Relaxed surfaces of Ag24Au5 (I-43m)

Miller indices refer to the conventional cell with roughly a = 10.2 Å. A slab's termination, or an adsorbate's site, needn't be the most stable one. Unless it was free, the lattice is the bulk crystal's, which may come from another functional.

A (100) slab (48 Ag and 10 Au atoms), relaxed in RPBE:
58
Lattice="10.3397 0 0 0 10.3397 0 0 0 23.9814" pbc="T T F"
Ag 1.029 1.029 7.149
Ag 9.311 9.311 7.149
Au 3.199 3.199 8.021
Au 7.14 7.14 8.021
Ag 3.751 0.413 8.067
Ag 0.413 3.751 8.067
Ag 9.926 6.589 8.067
Ag 6.589 9.926 8.067
Ag 5.973 2.389 8.344
Ag 7.951 4.367 8.344
Ag 2.389 5.973 8.344
Ag 4.367 7.951 8.344
Ag 8.82 1.519 8.628
Ag 1.519 8.82 8.628
Au 5.17 5.17 9.224
Ag 1.412 1.412 9.879
Ag 8.927 8.927 9.879
Ag 4.187 2.174 10.53
Ag 2.174 4.187 10.53
Ag 8.166 6.152 10.53
Ag 6.152 8.166 10.53
Ag 6.592 0.645 10.751
Ag 9.694 3.748 10.751
Ag 0.645 6.592 10.751
Ag 3.748 9.694 10.751
Au 6.823 3.517 11.205
Au 3.517 6.823 11.205
Ag 9.356 0.984 11.471
Ag 0.984 9.356 11.471
Ag 4.186 4.186 12.51
Ag 6.153 6.153 12.51
Au 1.653 1.653 12.776
Au 8.687 8.687 12.776
Ag 4.525 1.422 13.23
Ag 1.422 4.525 13.23
Ag 8.918 5.815 13.23
Ag 5.815 8.918 13.23
Ag 7.344 0.983 13.451
Ag 9.357 2.996 13.451
Ag 0.983 7.344 13.451
Ag 2.996 9.357 13.451
Ag 6.582 3.757 14.102
Ag 3.757 6.582 14.102
Au 0 0 14.757
Ag 3.651 3.651 15.354
Ag 6.689 6.689 15.354
Ag 2.781 0.803 15.637
Ag 0.803 2.781 15.637
Ag 9.536 7.559 15.637
Ag 7.559 9.536 15.637
Ag 5.583 1.419 15.914
Ag 8.921 4.757 15.914
Ag 1.419 5.583 15.914
Ag 4.757 8.921 15.914
Au 8.369 1.97 15.96
Au 1.97 8.369 15.96
Ag 6.198 4.141 16.833
Ag 4.141 6.198 16.833

A (100) slab with N added as an adsorbate (48 Ag, 10 Au and 1 N atoms), relaxed in RPBE with the first 37 atoms held:
59
Lattice="10.3397 0 0 0 10.3397 0 0 0 23.9814" pbc="T T F"
Ag 1.029 1.029 5.899
Ag 9.311 9.311 5.899
Ag 3.751 0.413 6.817
Au 3.199 3.199 6.771
Ag 0.413 3.751 6.817
Ag 9.926 6.589 6.817
Au 7.14 7.14 6.771
Ag 6.589 9.926 6.817
Ag 5.973 2.389 7.094
Ag 7.951 4.367 7.094
Ag 2.389 5.973 7.094
Ag 4.367 7.951 7.094
Ag 8.82 1.519 7.378
Ag 1.519 8.82 7.378
Au 5.17 5.17 7.974
Ag 1.412 1.412 8.629
Ag 8.927 8.927 8.629
Ag 4.187 2.174 9.28
Ag 2.174 4.187 9.28
Ag 8.166 6.152 9.28
Ag 6.152 8.166 9.28
Ag 6.592 0.645 9.501
Ag 9.694 3.748 9.501
Ag 0.645 6.592 9.501
Ag 3.748 9.694 9.501
Au 6.823 3.517 9.955
Au 3.517 6.823 9.955
Ag 9.356 0.984 10.221
Ag 0.984 9.356 10.221
Ag 4.186 4.186 11.26
Ag 6.153 6.153 11.26
Au 1.653 1.653 11.526
Au 8.687 8.687 11.526
Ag 4.525 1.422 11.98
Ag 1.422 4.525 11.98
Ag 8.918 5.815 11.98
Ag 5.815 8.918 11.98
Ag 7.35 0.987 12.222
Ag 9.353 2.99 12.222
Ag 0.991 7.334 12.192
Ag 3.006 9.348 12.192
Ag 6.566 3.773 12.889
Ag 3.783 6.557 12.885
Au 10.207 0.133 13.522
Ag 3.736 3.604 14.123
Ag 6.736 6.603 14.123
Ag 2.781 0.895 14.328
Ag 9.445 7.559 14.328
Ag 0.827 2.871 14.419
Ag 7.468 9.512 14.419
Ag 5.577 1.324 14.671
Ag 9.016 4.762 14.671
Ag 1.486 5.655 14.703
Au 1.623 8.717 14.704
Ag 4.685 8.853 14.703
Au 8.367 1.973 14.766
N 3.072 7.267 14.994
Ag 6.434 3.906 15.704
Ag 4.5 5.84 15.795

A (100) slab with N added as an adsorbate (48 Ag, 10 Au and 1 N atoms), relaxed in RPBE with the first 37 atoms held:
59
Lattice="10.3397 0 0 0 10.3397 0 0 0 23.9814" pbc="T T F"
Ag 1.029 1.029 5.899
Ag 9.311 9.311 5.899
Ag 3.751 0.413 6.817
Au 3.199 3.199 6.771
Ag 0.413 3.751 6.817
Ag 9.926 6.589 6.817
Au 7.14 7.14 6.771
Ag 6.589 9.926 6.817
Ag 5.973 2.389 7.094
Ag 7.951 4.367 7.094
Ag 2.389 5.973 7.094
Ag 4.367 7.951 7.094
Ag 8.82 1.519 7.378
Ag 1.519 8.82 7.378
Au 5.17 5.17 7.974
Ag 1.412 1.412 8.629
Ag 8.927 8.927 8.629
Ag 4.187 2.174 9.28
Ag 2.174 4.187 9.28
Ag 8.166 6.152 9.28
Ag 6.152 8.166 9.28
Ag 6.592 0.645 9.501
Ag 9.694 3.748 9.501
Ag 0.645 6.592 9.501
Ag 3.748 9.694 9.501
Au 6.823 3.517 9.955
Au 3.517 6.823 9.955
Ag 9.356 0.984 10.221
Ag 0.984 9.356 10.221
Ag 4.186 4.186 11.26
Ag 6.153 6.153 11.26
Au 1.653 1.653 11.526
Au 8.687 8.687 11.526
Ag 4.525 1.422 11.98
Ag 1.422 4.525 11.98
Ag 8.918 5.815 11.98
Ag 5.815 8.918 11.98
Ag 7.352 0.977 12.214
Ag 9.384 2.965 12.229
Ag 0.972 7.346 12.227
Ag 2.99 9.356 12.229
Ag 6.58 3.761 12.856
Ag 3.757 6.602 12.864
Au 0.06 0.186 13.475
Ag 3.671 3.636 14.128
Ag 6.725 6.663 14.116
Ag 2.844 0.829 14.415
Ag 0.821 2.832 14.447
Ag 7.578 9.528 14.397
Ag 9.508 7.475 14.483
Ag 5.595 1.395 14.678
Ag 8.919 4.749 14.666
Ag 1.456 5.55 14.666
Ag 4.824 8.896 14.688
Au 8.323 2.019 14.753
Au 2.098 8.289 14.848
N 0.289 9.228 15.102
Ag 6.203 4.119 15.611
Ag 4.175 6.206 15.586

A (100) slab (48 Ag and 10 Au atoms), relaxed in RPBE with the first 37 atoms held:
58
Lattice="10.3397 0 0 0 10.3397 0 0 0 23.9814" pbc="T T F"
Ag 1.029 1.029 5.899
Ag 9.311 9.311 5.899
Ag 3.751 0.413 6.817
Au 3.199 3.199 6.771
Ag 0.413 3.751 6.817
Ag 9.926 6.589 6.817
Au 7.14 7.14 6.771
Ag 6.589 9.926 6.817
Ag 5.973 2.389 7.094
Ag 7.951 4.367 7.094
Ag 2.389 5.973 7.094
Ag 4.367 7.951 7.094
Ag 8.82 1.519 7.378
Ag 1.519 8.82 7.378
Au 5.17 5.17 7.974
Ag 1.412 1.412 8.629
Ag 8.927 8.927 8.629
Ag 4.187 2.174 9.28
Ag 2.174 4.187 9.28
Ag 8.166 6.152 9.28
Ag 6.152 8.166 9.28
Ag 6.592 0.645 9.501
Ag 9.694 3.748 9.501
Ag 0.645 6.592 9.501
Ag 3.748 9.694 9.501
Au 6.823 3.517 9.955
Au 3.517 6.823 9.955
Ag 9.356 0.984 10.221
Ag 0.984 9.356 10.221
Ag 4.186 4.186 11.26
Ag 6.153 6.153 11.26
Au 1.653 1.653 11.526
Au 8.687 8.687 11.526
Ag 4.525 1.422 11.98
Ag 1.422 4.525 11.98
Ag 8.918 5.815 11.98
Ag 5.815 8.918 11.98
Ag 7.348 0.976 12.208
Ag 9.364 2.992 12.208
Ag 0.98 7.344 12.201
Ag 2.995 9.36 12.201
Ag 6.586 3.753 12.852
Ag 3.754 6.586 12.855
Au 10.316 0.024 13.621
Ag 3.636 3.652 14.116
Ag 6.688 6.703 14.116
Ag 2.774 0.816 14.382
Ag 0.796 2.802 14.409
Ag 9.524 7.566 14.382
Ag 7.537 9.544 14.409
Ag 5.574 1.426 14.665
Au 8.361 1.979 14.718
Ag 8.914 4.766 14.665
Ag 1.417 5.602 14.66
Au 1.943 8.397 14.705
Ag 4.737 8.923 14.66
Ag 6.194 4.145 15.58
Ag 4.141 6.198 15.583
